Relaxed structures from a DFT study of these cases:
- an O vacancy with added H near the interface of amorphous Al2O3 on amorphous In3GaZn2O8
- an O vacancy near the interface of amorphous Al2O3 on amorphous In3GaZn2O8

They can include metastable forms and reference structures, such as a clean host or a free molecule. Learned potentials proposed many of the starting structures, and made any amorphous part.

A periodic cell (Al52Ga10HIn30O157Zn20, charge +3), relaxed in r2SCAN:
270
Lattice="11 0 0 0 11 0 0 0 26.1985" pbc="T T T"
O 0.368 10.211 0.19
In 8.353 3.559 0.332
O 7.539 9.503 0.316
In 2.561 3.826 0.549
O 5.636 7.159 0.664
Zn 6.841 0.259 0.8
Zn 3.588 0.521 0.752
Ga 5.759 5.258 1.03
O 9.238 5.275 1.064
In 3.553 7.543 1.071
In 9.421 9.267 1.117
O 6.007 3.211 1.181
In 0.112 6.171 1.212
O 1.397 7.882 1.154
Zn 0.021 2.516 1.52
O 3.881 5.253 1.468
O 3.345 9.81 1.665
O 9.164 2.302 1.786
Zn 1.419 9.877 1.885
O 3.401 2.141 2.001
O 1.06 4.049 2.103
O 5.907 0.199 2.524
O 0.88 0.934 2.535
O 9.354 7.652 2.537
O 8.972 10.605 2.715
O 6.514 5.53 2.779
Zn 8.477 5.799 2.785
In 5.457 2.223 2.881
O 4.127 7.447 3.132
Zn 4.125 5.005 3.392
O 0.738 6.622 3.395
Ga 2.366 1.613 3.471
In 4.358 9.673 3.48
Ga 10.473 0.219 3.555
Zn 8.876 2.665 3.625
O 0.443 9.576 3.668
Ga 10.495 7.909 3.917
O 9.471 4.463 3.968
In 0.71 4.612 4.062
O 7.202 1.967 4.188
In 6.132 7.029 4.244
Zn 2.493 7.167 4.184
In 7.359 10.742 4.238
O 6.142 9.06 4.286
O 3.409 0.358 4.354
O 4.807 3.498 4.463
O 1.734 2.771 4.745
O 2.703 5.321 4.722
O 10.15 1.427 4.908
O 8.063 6.701 5.09
O 2.984 8.696 5.268
Zn 1.254 9.447 5.492
O 10.744 7.915 5.739
O 8.797 9.98 5.659
In 8.95 4.956 5.949
In 6.106 2.418 5.957
O 5.092 6.532 5.997
O 6.207 0.324 6.051
In 3.136 3.836 6.095
O 0.118 4.716 6.111
Zn 4.046 0.229 6.181
Zn 0.355 2.654 6.196
In 8.711 8.078 6.641
O 4.162 2.098 6.736
In 9.797 0.344 6.824
O 7.349 3.854 6.844
Zn 0.365 6.441 7.019
In 3.954 7.949 7.038
O 0.745 10.536 6.976
Zn 5.908 5.32 7.211
O 9.836 2.319 7.537
O 1.704 2.923 7.631
O 9.416 6.235 7.588
O 4.279 9.983 7.607
O 1.757 7.581 7.786
O 7.049 8.533 7.764
O 4.145 4.562 7.95
In 6.485 10.564 8.017
Ga 0.87 9.231 8.264
O 6.269 1.67 8.652
In 3.594 2.589 8.72
In 8.068 2.659 8.679
O 10.148 8.772 8.716
H 9.084 9.971 8.728
O 8.649 10.876 8.662
O 6.639 5.647 8.933
O 4.327 7.645 9.113
In 0.29 3.004 9.214
Zn 8.604 5.627 9.248
In 6.53 7.801 9.667
O 9.385 3.908 9.778
Zn 2.207 7.335 9.783
O 1.841 9.468 9.805
In 3.974 9.838 9.784
O 3.457 0.892 9.873
O 0.021 1.056 9.926
In 4.728 5.29 9.984
O 6.057 9.908 10.052
O 1.935 3.606 10.35
Ga 10.13 7.944 10.393
Zn 1.68 0.351 10.53
O 8.474 7.153 10.476
O 4.63 3.237 10.562
O 0.48 6.746 10.611
Zn 5.924 1.674 10.69
O 7.965 1.767 10.806
In 9.428 0.289 10.961
O 3.142 6.257 11.095
O 5.907 6.466 11.296
Ga 3.116 2.726 11.639
O 9.939 9.399 11.599
In 8.983 3.186 11.947
In 1.433 5.245 11.892
O 3.708 9.477 11.954
O 2.112 1.26 12.201
Zn 7.696 6.565 12.241
O 10.813 3.922 12.402
In 4.467 7.446 12.378
O 5.344 1.24 12.512
O 7.793 4.68 12.634
Zn 5.498 10.348 12.658
O 6.204 8.591 12.787
O 9.988 1.206 12.919
O 2.922 4.034 12.881
Ga 9.927 8.88 13.389
Ga 0.796 1.38 13.457
O 8.645 7.573 13.609
In 2.435 9.432 13.618
O 0.626 8.317 13.745
O 0.897 5.607 14.034
O 3.329 7.506 14.026
Ga 5.943 1.91 14.135
Al 10.906 4.197 14.149
O 7.791 2.39 14.247
O 5.672 3.764 14.254
Al 7.445 4.227 14.307
Zn 3.874 4.425 14.421
O 1.272 10.937 14.495
In 7.091 8.632 14.64
O 6.37 10.651 14.62
O 0.79 2.766 14.653
O 9.415 9.951 14.84
O 9.368 4.514 14.948
Al 0.737 7.048 14.97
In 9.113 1.056 15.201
O 7.208 5.692 15.371
O 3.043 9.41 15.685
O 5.243 1.611 15.901
O 4.03 5.777 15.898
Al 8.92 5.982 15.907
O 10.181 7.258 15.861
Al 3.611 7.654 15.866
O 5.591 7.722 15.949
O 2.969 3.523 16.214
O 1.899 6.892 16.242
Al 1.787 10.536 16.219
Al 6.116 0.118 16.303
Al 9.754 8.963 16.345
Al 1.172 2.63 16.431
Al 5.732 5.894 16.425
O 8.049 8.525 16.628
O 10.325 2.072 16.652
Al 2.336 5.187 16.668
O 7.803 0.434 16.792
O 2.006 1.149 16.838
Al 4.52 2.896 16.923
O 0.6 4.309 16.941
O 0.276 9.737 16.923
O 5.699 4.213 17.245
Al 9.754 3.601 17.406
O 5.474 9.884 17.38
O 8.866 5.179 17.488
Al 6.511 8.314 17.502
O 8.015 2.911 17.829
O 3.834 7.789 17.846
O 6.604 6.453 17.973
Al 7.248 4.488 18.111
O 2.573 10.289 18.205
Al 4.068 9.443 18.346
Al 7.896 1.258 18.354
O 4.168 2.042 18.411
O 2.511 5.313 18.417
Al 2.509 1.155 18.681
Al 0.824 9.65 18.661
O 1.393 2.6 18.777
Al 2.682 6.981 18.912
Al 1.107 4.39 19.114
O 1.307 8.026 19.149
O 6.445 0.644 19.181
O 10.173 3.531 19.202
O 6.809 8.604 19.251
O 10.135 9.132 19.264
O 9.307 0.919 19.374
Al 10.865 1.884 19.54
O 0.036 5.77 19.501
O 0.771 0.24 19.552
Al 7.206 6.871 19.686
Al 5.028 1.592 19.931
O 7.489 4.786 19.87
Al 10.656 7.479 19.913
Al 9.413 5.085 20.001
O 8.915 6.858 20.03
O 4.517 9.423 20.138
Al 6.366 10.05 20.304
Al 9.462 10.386 20.269
O 3.326 0.928 20.392
O 3.433 6.826 20.499
O 5.864 2.903 20.92
O 1.882 4.325 20.86
O 5.925 6.459 20.864
O 7.959 10.252 21.096
O 0.433 1.946 21.274
Al 6.1 4.711 21.288
Al 4.807 7.827 21.257
Al 0.943 0.231 21.439
O 5.537 0.424 21.412
Al 3.774 10.536 21.49
Al 2.951 5.544 21.598
O 0.133 7.49 21.632
O 2.067 9.873 21.566
O 9.744 4.737 21.722
O 10.405 10.447 21.742
O 6.147 8.829 21.973
Al 1.408 3.126 22.059
Al 6.416 1.777 22.237
O 4.365 4.643 22.202
Al 1.698 8.195 22.386
Al 0.142 5.819 22.531
O 3.631 8.303 22.571
O 8.113 2.197 22.689
Al 7.563 9.542 22.659
O 7.143 4.833 22.808
O 1.918 6.361 22.758
Al 8.698 3.927 22.893
O 2.791 2.448 22.983
O 0.683 4.109 23.258
O 3.946 10.93 23.336
Al 10.463 10.039 23.435
O 0.994 0.468 23.464
Al 4.142 3.463 23.506
O 8.998 8.909 23.498
O 7.033 0.01 23.653
O 5.58 2.423 23.682
Al 2.634 0.925 23.889
O 0.744 8.846 23.878
O 10.18 6.022 24.006
O 5.029 6.444 24.149
Al 8.328 1.248 24.22
Al 6.577 5.754 24.234
Al 4.151 7.909 24.188
Al 5.377 10.779 24.368
Al 9.323 7.429 24.486
O 9.786 0.333 24.565
O 9.263 3.614 24.557
Al 10.974 4.168 24.84
O 5.392 9.083 24.843
O 7.61 7.095 24.855
Al 0.465 0.788 25.311
O 4.034 3.456 25.297
O 2.838 8.106 25.338
O 2.3 0.877 25.585
Al 5.711 2.645 25.591
O 6.588 4.582 25.577
Al 1.054 8.532 25.627
O 7.463 1.807 25.667
O 5.187 0.796 25.83
O 0.312 2.526 25.774
Al 6.58 8.199 25.828
O 1.09 5.109 25.872
O 10.265 7.878 25.929

A periodic cell (Al52Ga10HIn30O157Zn20, charge +3), relaxed in HSE06:
270
Lattice="11 0 0 0 11 0 0 0 26.1985" pbc="T T T"
O 0.644 10.263 0.056
In 8.416 3.567 0.297
O 7.407 9.424 0.35
In 2.637 3.68 0.509
O 5.58 7.114 0.642
Zn 3.551 0.506 0.701
Zn 6.799 0.216 0.796
Ga 5.737 5.23 1.049
In 3.527 7.53 1.049
O 9.366 5.289 1.051
O 1.37 7.807 1.117
O 5.985 3.205 1.169
In 0.303 5.997 1.222
In 9.148 9.003 1.297
Zn 0.024 2.527 1.515
O 3.855 5.201 1.474
O 3.307 9.815 1.629
Zn 1.373 9.875 1.843
O 9.162 2.419 1.851
O 3.375 2.126 2.009
O 1.085 4.058 2.145
O 5.864 0.185 2.525
O 0.85 0.931 2.525
Zn 8.5 5.687 2.735
O 8.889 10.574 2.658
O 6.549 5.58 2.772
In 5.466 2.201 2.851
O 9.076 7.613 2.859
O 4.075 7.486 3.103
Zn 3.965 4.856 3.361
O 0.703 6.598 3.402
In 4.335 9.682 3.429
Ga 10.402 0.206 3.457
Ga 2.333 1.608 3.482
O 0.351 9.547 3.614
Zn 8.871 2.686 3.705
Ga 10.48 7.869 3.959
O 9.414 4.52 4.098
In 0.668 4.594 4.119
O 7.189 1.923 4.168
In 6.054 7.015 4.232
Zn 2.507 7.145 4.217
O 6.112 9.043 4.226
O 3.345 0.316 4.335
In 7.318 10.716 4.27
O 4.844 3.489 4.382
O 10.078 1.362 4.833
O 1.716 2.77 4.759
O 2.672 5.293 4.758
O 2.864 8.711 5.276
Zn 1.171 9.501 5.455
O 7.717 6.623 5.648
O 8.729 9.911 5.694
O 10.71 7.88 5.776
In 6.119 2.508 5.894
O 4.916 6.746 6.014
Zn 4.059 0.292 6.135
O 6.178 0.362 6.058
In 8.962 4.923 6.12
In 3.098 3.926 6.247
O 0.148 4.723 6.167
Zn 0.471 2.603 6.267
O 4.2 2.174 6.639
In 9.729 0.366 6.749
O 7.526 3.601 6.931
In 8.843 8.16 6.88
O 0.658 10.531 6.965
Zn 0.398 6.43 7.066
In 3.754 8.062 7.1
Zn 6.389 6.646 7.197
O 9.996 2.3 7.505
O 4.238 10.063 7.623
O 1.805 2.86 7.699
O 9.497 6.244 7.726
O 1.698 7.651 7.864
O 4.03 4.542 8.046
O 7.043 8.418 7.974
In 6.396 10.6 8.007
H 6.685 4.614 8.099
Ga 0.803 9.312 8.315
O 8.411 0.235 8.419
In 8.09 2.403 8.685
In 3.85 2.484 8.693
O 6.685 5.396 8.692
O 6.064 1.731 8.787
O 10.068 8.9 8.792
In 0.297 2.938 9.211
O 4.371 7.75 9.151
Zn 8.67 5.491 9.338
O 9.33 3.742 9.774
O 1.792 9.497 9.847
In 3.929 9.907 9.831
O 3.335 0.896 9.872
In 4.575 5.319 9.88
Zn 2.1 7.431 9.882
O 10.932 1.017 9.984
In 6.505 8.027 10.037
O 6.043 10.056 10.073
O 1.76 3.71 10.43
Ga 10.04 7.924 10.4
In 9.227 10.982 10.375
O 8.403 7.075 10.465
Zn 1.599 0.39 10.623
O 4.544 3.278 10.617
O 0.385 6.76 10.637
Zn 5.92 1.73 10.81
O 7.975 1.58 10.863
O 3.065 6.301 11.083
O 5.869 6.351 11.173
Ga 2.989 2.844 11.614
O 9.794 9.393 11.557
In 1.318 5.261 11.908
O 3.703 9.454 11.982
In 9.029 2.894 12.068
O 2.073 1.351 12.236
Zn 7.76 6.359 12.239
In 4.433 7.373 12.339
O 10.743 3.899 12.453
O 5.366 1.207 12.587
O 7.833 4.511 12.64
O 6.215 8.505 12.611
Zn 5.477 10.306 12.746
O 2.881 4.136 12.883
O 10.012 1.28 13.234
Ga 9.891 8.908 13.366
O 8.632 7.55 13.538
Ga 0.833 1.419 13.572
O 0.599 8.334 13.732
In 2.44 9.396 13.655
O 0.795 5.636 14.004
O 3.375 7.492 14.025
Ga 5.892 1.98 14.153
Al 10.885 4.176 14.182
O 7.73 2.359 14.324
O 5.653 3.812 14.291
Al 7.465 4.185 14.339
Zn 3.831 4.421 14.44
O 1.35 10.935 14.523
In 7.06 8.49 14.581
O 6.298 10.435 14.63
O 0.878 2.837 14.735
O 9.405 9.919 14.84
O 9.361 4.466 15.023
Al 0.703 7.053 14.962
In 9.145 1.053 15.213
O 7.225 5.684 15.37
O 3.032 9.362 15.71
O 5.241 1.556 15.887
O 4.027 5.759 15.931
O 10.162 7.238 15.861
Al 3.608 7.619 15.877
O 5.591 7.677 15.938
Al 8.921 5.954 15.955
O 1.889 6.854 16.207
Al 1.797 10.512 16.249
Al 6.122 0.047 16.263
O 2.99 3.511 16.266
Al 9.734 8.945 16.327
Al 5.736 5.852 16.43
Al 1.184 2.628 16.512
O 8.038 8.477 16.605
O 10.34 2.067 16.688
Al 2.352 5.176 16.698
O 7.793 0.416 16.767
O 2.013 1.127 16.864
Al 4.535 2.852 16.933
O 0.262 9.715 16.93
O 0.614 4.31 17.027
O 5.718 4.173 17.245
Al 9.749 3.578 17.436
O 5.476 9.855 17.38
O 8.863 5.158 17.532
Al 6.509 8.288 17.487
O 3.828 7.774 17.845
O 8.021 2.885 17.851
O 6.598 6.424 17.972
Al 7.249 4.457 18.132
O 2.567 10.265 18.212
Al 7.897 1.223 18.341
Al 4.069 9.425 18.341
O 4.181 2.002 18.419
O 2.516 5.319 18.437
Al 2.511 1.13 18.697
Al 0.811 9.637 18.669
O 1.395 2.582 18.774
Al 2.678 6.983 18.919
Al 1.09 4.389 19.085
O 6.457 0.619 19.191
O 10.175 3.518 19.235
O 1.298 8.014 19.151
O 6.803 8.583 19.237
O 10.14 9.125 19.294
O 9.313 0.903 19.369
Al 10.872 1.869 19.545
O 0.028 5.763 19.511
O 0.773 0.226 19.568
Al 7.206 6.861 19.675
Al 5.035 1.561 19.939
O 7.486 4.77 19.885
Al 10.652 7.469 19.919
Al 9.413 5.086 20.012
O 8.91 6.851 20.02
O 4.518 9.417 20.133
Al 6.372 10.03 20.296
Al 9.48 10.389 20.286
O 3.331 0.906 20.403
O 3.44 6.832 20.495
O 1.889 4.33 20.838
O 5.863 2.89 20.919
O 5.932 6.456 20.855
O 7.967 10.235 21.091
Al 4.814 7.823 21.241
O 0.453 1.941 21.276
Al 6.1 4.71 21.277
O 5.545 0.408 21.421
Al 0.955 0.23 21.465
Al 3.77 10.511 21.501
Al 2.952 5.543 21.575
O 0.131 7.48 21.635
O 2.061 9.861 21.575
O 9.717 4.782 21.752
O 10.409 10.464 21.77
Al 1.417 3.144 22.036
O 6.147 8.825 21.953
Al 6.429 1.768 22.221
O 4.386 4.67 22.181
Al 1.691 8.188 22.378
Al 0.143 5.836 22.556
O 3.635 8.312 22.554
Al 7.561 9.524 22.644
O 8.125 2.177 22.7
O 1.932 6.359 22.744
O 7.124 4.81 22.81
O 2.826 2.518 22.95
Al 8.68 3.914 22.878
O 0.659 4.104 23.232
O 3.933 10.959 23.346
Al 10.439 9.996 23.445
O 1.06 0.496 23.482
Al 4.198 3.491 23.48
O 8.98 8.882 23.485
O 5.603 2.403 23.668
O 7.04 10.978 23.659
Al 2.674 1.03 23.883
O 0.72 8.815 23.866
O 10.286 6.09 24.089
Al 8.328 1.197 24.216
Al 6.601 5.734 24.244
O 5.077 6.476 24.157
Al 4.13 7.898 24.169
Al 5.375 10.783 24.348
O 9.802 0.308 24.539
O 9.243 3.717 24.537
Al 9.337 7.452 24.534
Al 10.976 4.153 24.82
O 5.354 9.086 24.813
O 7.625 7.078 24.868
Al 0.494 0.811 25.267
O 4.132 3.518 25.261
O 2.828 8.087 25.325
O 2.347 1.233 25.578
Al 5.755 2.645 25.575
O 6.646 4.589 25.609
Al 1.047 8.578 25.623
O 7.495 1.802 25.665
O 5.196 0.792 25.819
O 0.13 2.497 25.77
Al 6.497 8.14 25.772
O 1.193 4.956 25.852
O 10.187 8.029 25.991

A periodic cell (Al52Ga10HIn30O157Zn20, charge +3), relaxed in HSE06:
270
Lattice="11 0 0 0 11 0 0 0 26.1985" pbc="T T T"
O 0.36 10.177 0.165
In 8.353 3.563 0.31
O 7.535 9.47 0.284
In 2.577 3.825 0.535
O 5.616 7.16 0.629
Zn 3.589 0.507 0.717
Zn 6.853 0.228 0.756
Ga 5.759 5.267 1.007
In 3.547 7.539 1.043
O 6.006 3.207 1.147
O 9.249 5.252 1.08
O 1.393 7.844 1.124
In 9.408 9.226 1.071
In 0.108 6.147 1.184
O 3.883 5.248 1.445
Zn 0.045 2.512 1.485
O 3.335 9.795 1.627
O 9.187 2.325 1.745
Zn 1.415 9.86 1.85
O 3.394 2.124 1.977
O 1.096 4.022 2.111
O 5.893 0.17 2.477
O 0.886 0.922 2.501
O 9.361 7.646 2.512
O 8.963 10.599 2.616
O 6.507 5.557 2.742
In 5.451 2.189 2.804
Zn 8.473 5.8 2.791
O 4.107 7.466 3.098
Ga 2.357 1.603 3.449
Zn 4.09 4.938 3.353
O 0.744 6.595 3.375
In 4.347 9.667 3.425
Ga 10.455 0.197 3.471
Zn 8.9 2.668 3.582
O 0.446 9.574 3.63
Ga 10.521 7.91 3.863
O 9.481 4.461 3.986
O 7.213 1.935 4.078
In 0.705 4.598 4.06
In 6.083 7.027 4.209
Zn 2.506 7.128 4.173
In 7.342 10.726 4.157
O 3.402 0.332 4.306
O 6.108 9.062 4.266
O 4.829 3.461 4.375
O 1.737 2.753 4.745
O 2.71 5.276 4.715
O 10.143 1.422 4.808
O 8 6.657 5.057
O 2.938 8.659 5.27
Zn 1.212 9.411 5.5
O 8.815 9.954 5.484
O 10.699 7.922 5.685
In 6.155 2.456 5.812
O 6.258 0.375 6.03
In 8.957 4.959 5.952
O 5.064 6.547 5.969
Zn 4.088 0.24 6.109
In 3.119 3.824 6.124
O 0.133 4.735 6.121
Zn 0.424 2.666 6.228
In 8.628 8.106 6.513
In 9.777 0.354 6.641
O 4.242 2.116 6.634
O 7.38 3.804 6.814
O 0.687 10.546 6.942
Zn 0.325 6.498 6.994
In 3.935 7.981 7.008
Zn 5.913 5.308 7.152
O 9.928 2.309 7.494
O 9.38 6.329 7.521
O 4.271 10.012 7.566
O 1.814 2.884 7.665
O 7.03 8.575 7.69
O 1.637 7.668 7.822
O 4.182 4.515 7.918
In 6.404 10.574 7.985
O 8.495 0.131 8.34
Ga 0.774 9.326 8.314
In 8.139 2.44 8.664
In 3.893 2.472 8.652
H 8.994 10.367 8.739
O 6.189 1.713 8.805
O 10.051 9.033 8.841
O 6.593 5.711 8.862
O 4.276 7.644 9.039
Zn 8.541 5.715 9.148
In 0.327 3.005 9.167
O 9.338 3.968 9.605
In 6.483 7.795 9.569
O 3.434 0.863 9.8
Zn 2.048 7.415 9.799
O 1.822 9.54 9.818
In 3.95 9.828 9.792
In 4.595 5.367 9.889
O 10.959 1.126 10.028
O 6.023 9.854 9.993
O 1.731 3.844 10.403
Zn 1.685 0.439 10.524
O 8.397 7.199 10.464
Ga 9.991 8.114 10.45
O 4.516 3.304 10.568
O 0.34 6.908 10.703
Zn 5.935 1.761 10.807
O 8.077 1.87 10.874
O 3.033 6.342 11.052
O 5.803 6.473 11.19
In 9.575 0.515 11.405
Ga 2.943 2.972 11.583
In 8.89 3.632 11.668
O 9.826 9.501 11.735
In 1.294 5.395 11.928
O 3.757 9.465 11.998
O 2.103 1.428 12.166
Zn 7.553 6.764 12.27
O 10.721 3.901 12.42
In 4.425 7.403 12.353
O 5.526 1.151 12.559
O 7.713 4.843 12.708
Zn 5.567 10.246 12.73
O 6.233 8.425 12.85
O 2.861 4.218 12.886
O 10.155 1.115 13.278
Ga 9.944 8.9 13.496
Ga 0.97 1.415 13.595
O 8.684 7.577 13.679
In 2.507 9.37 13.688
O 0.654 8.356 13.842
O 0.738 5.654 14.006
O 3.373 7.456 14.05
Ga 5.977 1.923 14.167
Al 10.857 4.17 14.16
O 7.791 2.394 14.34
O 5.671 3.759 14.265
Al 7.463 4.219 14.354
Zn 3.878 4.425 14.428
O 1.515 10.962 14.538
O 0.87 2.845 14.718
In 7.116 8.551 14.723
O 6.362 10.515 14.664
O 9.358 4.488 15.017
Al 0.716 7.041 15.024
O 9.435 9.938 14.955
In 9.149 1.062 15.257
O 7.224 5.667 15.439
O 3.099 9.342 15.749
O 5.26 1.562 15.905
O 4.056 5.742 15.944
O 10.191 7.24 15.946
Al 3.639 7.598 15.903
Al 8.931 5.967 15.97
O 5.611 7.675 16.009
O 1.921 6.83 16.24
Al 6.135 0.066 16.315
O 3.002 3.501 16.257
Al 1.873 10.504 16.281
Al 9.772 8.945 16.432
Al 1.201 2.632 16.507
Al 5.747 5.853 16.479
O 10.362 2.076 16.686
Al 2.381 5.157 16.719
O 8.067 8.479 16.703
O 7.806 0.426 16.808
O 2.029 1.135 16.876
Al 4.548 2.853 16.94
O 0.331 9.71 16.941
O 0.636 4.305 17.03
O 5.723 4.167 17.275
Al 9.767 3.584 17.441
O 5.502 9.85 17.418
O 8.886 5.16 17.55
Al 6.52 8.271 17.55
O 8.04 2.891 17.863
O 3.847 7.752 17.882
O 6.611 6.407 18.023
Al 7.264 4.462 18.146
O 2.599 10.268 18.216
Al 7.903 1.237 18.37
O 4.192 2.005 18.427
Al 4.086 9.408 18.356
O 2.54 5.296 18.46
Al 2.53 1.135 18.703
Al 0.849 9.627 18.675
O 1.411 2.577 18.793
Al 2.695 6.96 18.95
Al 1.106 4.375 19.103
O 6.463 0.621 19.202
O 10.194 3.509 19.23
O 1.324 8.009 19.177
O 10.146 9.105 19.245
O 6.804 8.558 19.292
O 9.327 0.891 19.368
Al 10.881 1.859 19.543
O 0.045 5.755 19.508
O 0.788 0.215 19.556
Al 7.217 6.832 19.724
Al 5.042 1.559 19.947
O 7.499 4.762 19.903
Al 10.665 7.457 19.919
Al 9.427 5.069 20.003
O 8.927 6.837 20.046
O 4.525 9.401 20.148
Al 6.372 10.025 20.316
Al 9.474 10.359 20.257
O 3.34 0.9 20.404
O 3.453 6.804 20.526
O 5.867 2.879 20.932
O 1.885 4.313 20.866
O 5.939 6.432 20.902
O 7.973 10.228 21.088
O 0.445 1.917 21.274
Al 6.106 4.681 21.304
Al 4.825 7.808 21.269
Al 0.949 0.206 21.437
O 5.549 0.401 21.421
Al 3.778 10.5 21.492
Al 2.957 5.521 21.61
O 0.142 7.467 21.634
O 2.069 9.851 21.565
O 9.756 4.718 21.722
O 10.413 10.417 21.728
Al 1.412 3.108 22.049
O 6.155 8.823 21.981
Al 6.431 1.753 22.238
O 4.368 4.616 22.215
Al 1.702 8.174 22.379
Al 0.15 5.797 22.527
O 3.635 8.305 22.563
O 8.122 2.193 22.683
Al 7.574 9.538 22.654
O 7.151 4.81 22.817
O 1.925 6.347 22.761
Al 8.71 3.921 22.892
O 2.786 2.424 22.98
O 0.693 4.09 23.25
O 3.948 10.917 23.324
O 0.99 0.438 23.448
Al 10.468 10.019 23.421
Al 4.144 3.424 23.498
O 9.002 8.898 23.489
O 7.046 0.011 23.639
O 5.583 2.393 23.679
Al 2.627 0.897 23.868
O 0.741 8.823 23.866
O 10.17 5.997 23.987
O 5.044 6.463 24.131
Al 8.344 1.253 24.211
Al 6.577 5.75 24.22
Al 4.153 7.916 24.177
Al 5.386 10.785 24.339
O 9.789 0.318 24.546
Al 9.328 7.41 24.459
O 9.275 3.58 24.552
Al 10.989 4.114 24.828
O 7.615 7.086 24.832
O 5.389 9.092 24.823
Al 0.468 0.752 25.288
O 4.037 3.435 25.285
O 2.838 8.093 25.322
O 2.295 0.832 25.557
Al 5.717 2.628 25.575
O 6.596 4.592 25.57
Al 1.05 8.51 25.608
O 7.47 1.803 25.653
O 0.33 2.488 25.745
O 5.196 0.784 25.812
Al 6.568 8.183 25.786
O 1.08 5.06 25.873
O 10.266 7.85 25.906
